Relaxed point defects in Sr2SiS4 (Pnma)

Each is one defect in a periodic cell, named by the atoms that it adds and removes. Nearby atoms may have rearranged, and its site needn't be the most stable one. Unless it was free, the lattice is the bulk crystal's, which may come from another functional.

Sr in place of one S atom (S31Si8Sr17, charge +4), relaxed in r2SCAN:
56
Lattice="0 8.7167 -6.3871 0 8.7167 6.3871 14.1417 0 0" pbc="T T T"
S 2.533 8.281 -4.651
S 12.864 10.932 -4.696
S 13.51 6.833 -4.622
S 9.23 8.571 -4.471
Si 1.36 6.656 -3.879
Sr 2.799 10.919 -3.209
Sr 11.125 6.548 -3.046
Si 12.651 10.92 -2.597
Sr 7.124 8.003 -2.496
S 11.72 3.827 -1.885
S 4.501 3.99 -1.935
S 1.296 6.569 -1.77
S 11.782 9.145 -1.782
S 5.252 12.628 -1.822
S 0.455 11.087 -1.708
S 11.47 12.535 -1.738
S 7.876 10.557 -1.559
Sr 8.379 13.354 -1.552
S 4.658 9.25 -1.533
Si 5.325 2.226 -1.365
S 8.663 5.846 -1.351
S 7.321 2.183 -0.958
Si 5.865 10.839 -0.805
Sr 3.8 6.497 -0.25
Sr 3.907 15.111 -0.214
Sr 14.081 4.396 -0.072
Sr 0.067 8.705 -0.072
Sr 13.844 13.265 0.028
Sr 10.396 2.02 0.092
Sr 10.351 10.523 0.296
Si 8.404 6.083 0.731
Si 8.428 15.731 0.743
S 9.496 13.872 1.158
S 6.342 5.978 1.314
S 5.852 10.895 1.322
S 9.217 7.934 1.405
S 6.424 15.338 1.392
S 12.944 10.877 1.623
S 2.227 13.626 1.618
S 2.392 4.749 1.688
S 2.468 8.143 1.716
S 9.346 4.496 1.836
S 13.564 6.548 1.777
Sr 6.77 3.104 1.962
Si 1.414 6.469 2.548
Sr 2.86 10.941 2.536
Sr 6.712 8.43 2.927
Sr 7.279 12.935 2.963
Sr 11.164 6.648 3.309
Si 12.877 10.921 3.735
S 0.731 11.043 4.478
S 11.948 9.179 4.556
S 1.363 6.464 4.653
S 4.289 9.233 4.716
S 8.597 7.46 5.056
Sr 0.248 8.82 6.25

Sr in place of one S atom (S31Si8Sr17, charge -2), loosely relaxed in r2SCAN:
56
Lattice="0 8.7167 -6.3871 0 8.7167 6.3871 14.1417 0 0" pbc="T T T"
Sr 0.142 8.766 -6.198
S 9.466 8.226 -4.956
S 12.644 10.728 -4.601
S 13.572 6.469 -4.393
S 2.527 7.995 -4.318
Si 1.431 6.288 -3.641
Sr 2.936 10.832 -3.336
Sr 7.035 4.369 -3.189
Sr 7.132 8.961 -3.241
Sr 10.972 6.496 -3.002
Sr 6.899 13.153 -3.021
Si 12.692 10.775 -2.479
S 4.069 13.441 -2.535
S 11.783 3.824 -1.746
S 0.551 10.777 -1.717
S 11.721 12.517 -1.718
S 8.317 6.609 -1.566
S 11.744 9.065 -1.62
S 4.628 3.879 -1.531
S 1.425 6.225 -1.493
S 4.908 9.882 -1.504
S 8.05 10.98 -1.459
S 8.341 15.289 -1.467
S 7.655 2.16 -1.333
Sr 4.066 7.395 -0.841
Si 5.633 2.197 -0.64
Si 6.077 11.5 -0.454
Sr 3.829 15.096 -0.246
Sr 14.104 13.065 0.016
Sr 10.185 2.163 0.141
Sr 0.039 8.572 0.132
Sr 14.078 4.161 0.243
Sr 10.248 10.841 0.285
Si 8.314 6.537 0.554
Si 8.371 15.279 0.652
Sr 3.632 4.871 1.136
S 6.25 6.564 1.195
S 9.251 4.822 1.408
S 9.391 13.566 1.437
S 6.378 15.361 1.432
S 5.596 2.345 1.473
S 9.335 8.191 1.456
S 2.513 7.901 1.637
S 5.951 10.827 1.654
S 12.87 10.818 1.702
S 2.361 13.329 1.771
S 13.355 6.491 1.861
Si 1.291 6.141 2.674
Sr 3.152 10.657 2.947
Sr 6.978 8.643 3.232
Sr 10.924 6.485 3.368
Si 12.811 10.818 3.832
S 0.654 10.863 4.603
S 11.797 9.135 4.689
S 1.078 6.607 4.819
S 4.652 9.162 5.025

Sr in place of one S atom (S31Si8Sr17, charge -4), loosely relaxed in r2SCAN:
56
Lattice="0 8.7167 -6.3871 0 8.7167 6.3871 14.1417 0 0" pbc="T T T"
S 9.515 8.218 -4.855
S 12.88 10.842 -4.815
S 5.899 10.89 -4.748
S 2.363 7.998 -4.539
Si 1.077 6.376 -3.982
Sr 3.294 10.651 -3.404
Sr 7.05 13.085 -3.166
Sr 7.199 4.347 -2.999
Sr 11.156 6.524 -2.96
Sr 7.119 8.824 -2.979
Si 12.78 10.87 -2.704
S 4.368 12.923 -2.257
S 0.637 10.758 -1.986
S 0.733 6.524 -1.913
S 11.631 9.256 -1.901
S 11.791 12.556 -1.851
S 11.714 3.793 -1.824
S 1.423 15.118 -1.48
S 8.544 6.63 -1.424
S 4.85 4.453 -1.307
S 4.761 9.36 -1.304
S 8.581 15.094 -1.348
S 7.648 11.076 -1.187
S 7.717 2.259 -1.132
Sr 3.393 6.901 -0.829
Si 5.546 2.377 -0.502
Si 5.58 11.223 -0.181
Sr 0.124 12.998 -0.193
Sr 14.043 4.37 -0.13
Sr 13.917 8.683 -0.085
Sr 10.146 10.927 0.147
Sr 3.933 14.68 0.106
Sr 10.229 2.151 0.201
Si 8.443 6.603 0.694
Si 8.523 15.204 0.762
Si 1.294 6.444 1.408
S 6.439 6.656 1.407
S 9.447 4.862 1.464
S 9.515 8.263 1.519
S 2.219 8.504 1.451
S 6.542 15.238 1.535
S 13.288 15.175 1.454
S 12.753 10.878 1.644
S 9.567 13.53 1.586
S 13.268 6.508 1.662
S 6.074 10.687 1.988
S 2.102 13.274 1.976
Sr 3.686 6.61 3.055
Sr 11.058 6.508 3.388
Sr 7.278 8.636 3.569
Sr 3.575 10.638 3.558
Si 12.784 10.838 3.753
S 0.66 10.889 4.479
S 11.799 9.155 4.624
S 4.823 8.229 4.909
Sr 0.213 8.559 6.183

Sr in place of one S atom (S31Si8Sr17, charge +3, atomic moments summing to 0.4 μB), relaxed in r2SCAN:
56
Lattice="0 8.7167 -6.3871 0 8.7167 6.3871 14.1417 0 0" pbc="T T T"
S 9.365 8.268 -4.933
S 13.044 10.896 -4.673
S 2.241 8.426 -4.554
S 13.43 6.585 -4.405
Si 1.291 6.66 -3.687
Sr 7.145 4.365 -3.12
Sr 6.971 8.711 -3.143
Sr 6.963 13.084 -3.144
Sr 10.857 6.586 -2.982
Sr 2.933 10.888 -2.696
Si 12.784 10.897 -2.576
S 11.67 3.862 -1.799
S 11.864 9.192 -1.736
S 11.867 12.603 -1.736
S 1.323 6.733 -1.577
S 1.328 15.066 -1.577
S 8.295 6.562 -1.466
S 8.29 15.231 -1.465
S 4.621 3.832 -1.403
S 7.703 10.901 -1.36
S 7.705 2.18 -1.193
S 4.686 9.195 -1.185
S 4.677 12.593 -1.186
Si 5.728 2.179 -0.536
Si 5.777 10.897 -0.463
Sr 13.898 4.529 -0.059
Sr 3.924 6.503 -0.05
Sr 13.895 17.265 -0.061
Sr 3.926 15.286 -0.048
Sr 2.734 2.179 0.215
Sr 14.027 8.657 0.214
Sr 10.192 10.899 0.181
Sr 14.036 13.135 0.21
Sr 10.258 2.183 0.297
Si 8.387 6.538 0.646
Si 8.386 15.256 0.647
S 6.398 6.574 1.444
S 9.456 8.219 1.427
S 9.456 13.576 1.427
S 6.399 15.22 1.448
S 9.363 4.81 1.458
S 5.435 2.178 1.588
S 5.899 10.897 1.641
S 12.858 10.899 1.711
S 2.242 4.649 1.834
S 2.33 8.099 1.902
S 2.332 13.694 1.907
S 13.43 6.489 1.988
Si 1.293 6.416 2.701
Sr 3.191 10.895 2.792
Sr 7.144 8.712 3.266
Sr 10.854 6.493 3.408
Si 12.709 10.898 3.821
S 11.668 9.218 4.588
S 0.622 10.896 4.615
S 4.621 9.242 4.984

Sr in place of one S atom (S31Si8Sr17, charge +1, atomic moments summing to 0.2 μB), loosely relaxed in r2SCAN:
56
Lattice="0 8.7167 -6.3871 0 8.7167 6.3871 14.1417 0 0" pbc="T T T"
S 9.354 8.264 -4.931
S 13.025 10.897 -4.678
S 13.454 6.445 -4.457
S 2.213 8.43 -4.52
Si 1.288 6.634 -3.689
Sr 7.119 4.356 -3.158
Sr 6.955 8.722 -3.153
Sr 6.945 13.073 -3.154
Sr 10.913 6.634 -2.961
Si 13.109 10.896 -2.465
Sr 2.451 10.888 -2.309
S 11.884 9.199 -1.756
S 11.89 12.597 -1.754
S 11.662 3.872 -1.742
S 1.293 6.703 -1.575
S 1.296 15.096 -1.575
S 8.299 6.554 -1.474
S 8.295 15.239 -1.474
S 4.631 3.824 -1.423
S 7.675 10.901 -1.354
S 7.753 2.18 -1.269
S 4.659 9.192 -1.279
S 4.65 12.596 -1.278
Si 5.774 2.179 -0.58
Si 5.712 10.896 -0.515
Sr 3.899 6.509 -0.082
Sr 3.901 15.283 -0.08
Sr 13.876 4.509 0.029
Sr 13.871 17.283 0.028
Sr 0.03 8.867 0.121
Sr 10.255 10.901 0.074
Sr 0.04 12.926 0.117
Sr 2.793 2.178 0.332
Sr 10.295 2.182 0.354
Si 8.387 6.543 0.642
Si 8.386 15.25 0.641
S 6.386 6.566 1.423
S 9.447 8.214 1.437
S 9.447 13.581 1.437
S 6.387 15.229 1.427
S 5.549 2.178 1.529
S 9.35 4.813 1.461
S 5.819 10.896 1.598
S 12.775 10.901 1.776
S 2.217 4.645 1.87
S 13.454 6.628 1.933
S 2.395 8.068 1.909
S 2.399 13.727 1.917
Si 1.289 6.442 2.698
Sr 3.051 10.895 2.687
Sr 7.12 8.721 3.228
Sr 10.91 6.444 3.427
Si 12.697 10.898 3.874
S 11.66 9.208 4.643
S 0.624 10.895 4.657
S 4.631 9.25 4.963

Sr in place of one S atom (S31Si8Sr17, charge -1, atomic moments summing to 0.2 μB), loosely relaxed in r2SCAN:
56
Lattice="0 8.7167 -6.3871 0 8.7167 6.3871 14.1417 0 0" pbc="T T T"
Sr 0.129 8.732 -6.234
S 9.47 8.233 -4.946
S 12.708 10.743 -4.597
S 13.569 6.483 -4.392
S 2.541 7.987 -4.343
Si 1.426 6.303 -3.658
Sr 2.932 10.803 -3.339
Sr 7.134 8.962 -3.239
Sr 10.953 6.499 -2.984
Sr 6.911 13.154 -2.99
Si 12.708 10.787 -2.478
S 4.055 13.386 -2.521
S 11.797 3.822 -1.731
S 0.569 10.8 -1.711
S 11.724 12.518 -1.724
S 8.266 6.601 -1.553
S 11.757 9.078 -1.629
S 4.617 3.89 -1.52
S 1.43 6.264 -1.52
S 4.891 9.861 -1.491
S 8.339 15.299 -1.456
S 8.036 10.968 -1.443
S 7.65 2.166 -1.323
Sr 4.119 7.325 -0.897
Si 5.63 2.205 -0.632
Si 6.063 11.49 -0.443
Sr 3.856 15.08 -0.257
Sr 14.092 13.083 0.012
Sr 0.028 8.585 0.126
Sr 10.187 2.16 0.161
Sr 14.107 4.187 0.226
Sr 10.245 10.839 0.29
Si 8.295 6.525 0.564
Si 8.375 15.284 0.66
Sr 3.68 4.862 1.165
S 6.237 6.566 1.23
S 9.238 4.811 1.408
S 9.398 13.57 1.438
S 6.38 15.365 1.436
S 5.578 2.358 1.476
S 9.311 8.183 1.45
S 2.529 7.868 1.628
S 5.931 10.814 1.658
S 12.882 10.83 1.725
S 13.329 6.499 1.827
S 2.36 13.346 1.777
Si 1.257 6.17 2.625
Sr 3.164 10.672 2.947
Sr 7.04 13.07 3.181
Sr 6.976 8.648 3.252
Sr 10.9 6.482 3.36
Si 12.818 10.82 3.846
S 0.669 10.861 4.601
S 11.804 9.139 4.694
S 1.089 6.611 4.764
S 4.627 9.181 5.041

Si in place of one S atom (S31Si9Sr16, charge -2), loosely relaxed in r2SCAN:
56
Lattice="0 8.7167 -6.3871 0 8.7167 6.3871 14.1417 0 0" pbc="T T T"
S 9.471 8.205 -5.074
S 5.767 10.737 -4.904
S 12.776 10.888 -4.678
S 13.494 6.523 -4.624
S 2.379 8.191 -4.632
Si 1.338 6.52 -3.803
Sr 7.063 4.384 -3.181
Sr 7.201 8.74 -3.191
Sr 3.14 10.73 -3.246
Sr 11.04 6.508 -3.091
Si 12.746 10.849 -2.567
S 11.659 9.181 -1.784
S 0.579 10.755 -1.772
S 11.769 12.575 -1.759
S 11.823 3.948 -1.703
S 1.24 6.561 -1.699
S 8.488 6.525 -1.553
S 8.304 15.164 -1.563
S 7.725 11.078 -1.487
S 7.742 2.175 -1.374
S 4.743 3.852 -1.429
S 4.889 9.123 -1.383
S 4.599 12.472 -1.26
Si 5.722 2.143 -0.627
Si 5.798 10.872 -0.567
Sr 3.83 15.222 -0.282
Sr 3.813 6.603 -0.119
Sr 0.083 13.105 -0.116
Sr 14.135 0.075 0.014
Sr 13.994 8.663 0.137
Sr 10.172 10.928 0.138
Sr 10.234 2.251 0.16
Sr 0.232 4.338 0.186
Si 8.377 15.243 0.549
Si 8.456 6.559 0.571
S 6.444 6.695 1.227
S 9.528 8.227 1.384
S 9.406 13.559 1.396
S 6.395 15.286 1.359
S 9.297 4.822 1.477
S 5.92 10.856 1.553
S 12.765 11.012 1.679
S 2.252 8.374 1.773
S 2.37 13.538 1.781
Si 2.756 4.728 1.924
S 13.484 6.478 1.894
Si 1.497 6.433 2.613
Sr 6.569 4.437 3.015
Sr 3.18 10.869 3.007
Sr 7.147 8.695 3.203
Sr 10.999 6.501 3.346
Si 12.78 10.97 3.8
S 0.643 10.943 4.534
S 11.741 9.266 4.59
S 1.189 6.719 4.781
S 4.742 9.159 4.912

Si in place of one Sr atom (S32Si9Sr15, charge +2), loosely relaxed in r2SCAN:
56
Lattice="0 8.7167 -6.3871 0 8.7167 6.3871 14.1417 0 0" pbc="T T T"
Si 13.872 9.08 -5.964
S 13.271 7.067 -5.015
S 1.754 8.662 -5.007
S 9.478 8.185 -4.927
S 12.925 10.712 -4.773
Si 1.079 6.821 -4.003
Sr 3.214 11.022 -3.419
Sr 7.099 8.709 -3.18
Sr 7.095 13.087 -3.176
Sr 10.981 6.43 -3.028
Si 12.873 10.704 -2.549
S 11.776 12.424 -1.966
S 1.044 6.741 -1.91
S 0.701 10.856 -1.802
S 11.835 9.064 -1.738
S 11.87 3.65 -1.647
S 8.418 6.505 -1.542
S 4.66 9.227 -1.497
S 8.434 15.294 -1.538
S 7.73 2.192 -1.43
S 4.678 3.877 -1.448
S 4.694 12.628 -1.416
S 7.7 10.893 -1.315
S 0.727 1.73 -1.199
Si 5.738 2.198 -0.626
Si 5.672 10.901 -0.61
Sr 3.954 6.578 -0.25
Sr 3.923 15.304 -0.264
Sr 14.119 13.239 -0.239
Sr 0.093 4.427 -0.045
Sr 0.043 8.722 0.101
Sr 10.103 2.127 0.244
Sr 10.237 10.842 0.159
Si 8.453 6.514 0.575
Si 8.443 15.244 0.578
S 6.448 6.512 1.314
S 6.43 15.27 1.32
S 9.476 4.821 1.404
S 9.49 8.206 1.415
S 9.462 13.52 1.37
S 5.827 2.181 1.489
S 5.636 10.884 1.507
S 2.43 4.865 1.666
S 2.438 8.231 1.731
S 2.15 13.864 1.697
S 13.539 6.489 1.824
S 13.093 10.728 2.014
Si 1.425 6.535 2.56
Sr 7.04 8.714 3.132
Sr 3.088 10.843 3.088
Sr 7.035 13.065 3.123
Sr 11.015 6.477 3.335
Si 12.962 10.672 4.099
S 1.381 6.572 4.642
S 4.711 9.219 4.957
S 12.209 8.913 5.195
